Relaxed crystal structures

BaMg4Ga2 (Cmmm), relaxed in r2SCAN:
{"group": "Cmmm", "cell": {"a": 4.699, "b": 15.766, "c": 4.713}, "sites": [["Ba", "2a", 0, 0, 0], ["Mg", "4i", 0, 0.3183, 0], ["Mg", "4j", 0, 0.1821, 0.5], ["Ga", "4j", 0, 0.416, 0.5]]}

NdMg4Ga2 (Cmmm), relaxed in r2SCAN:
{"group": "Cmmm", "cell": {"a": 4.385, "b": 16.284, "c": 4.363}, "sites": [["Nd", "2a", 0, 0, 0], ["Mg", "4i", 0, 0.3213, 0], ["Mg", "4j", 0, 0.1768, 0.5], ["Ga", "4j", 0, 0.4252, 0.5]]}

AcMg4Ga2 (Cmmm), relaxed in r2SCAN:
{"group": "Cmmm", "cell": {"a": 4.536, "b": 16.198, "c": 4.536}, "sites": [["Ac", "2a", 0, 0, 0], ["Mg", "4i", 0, 0.3186, 0], ["Mg", "4j", 0, 0.1796, 0.5], ["Ga", "4j", 0, 0.4212, 0.5]]}

LuMg4Ga2 (Cmmm), relaxed in r2SCAN:
{"group": "Cmmm", "cell": {"a": 4.253, "b": 16.445, "c": 4.225}, "sites": [["Lu", "2a", 0, 0, 0], ["Mg", "4i", 0, 0.3224, 0], ["Mg", "4j", 0, 0.1754, 0.5], ["Ga", "4j", 0, 0.4278, 0.5]]}

SrMg4Ga2 (Cmmm), relaxed in revTPSS:
{"group": "Cmmm", "cell": {"a": 4.536, "b": 15.976, "c": 4.55}, "sites": [["Sr", "2a", 0, 0, 0], ["Mg", "4i", 0, 0.3203, 0], ["Mg", "4j", 0, 0.1796, 0.5], ["Ga", "4j", 0, 0.4216, 0.5]]}

CaMg4Ga2 (Cmmm), relaxed in r2SCAN:
{"group": "Cmmm", "cell": {"a": 4.452, "b": 16.022, "c": 4.457}, "sites": [["Ca", "2a", 0, 0, 0], ["Mg", "4i", 0, 0.3219, 0], ["Mg", "4j", 0, 0.1775, 0.5], ["Ga", "4j", 0, 0.4238, 0.5]]}
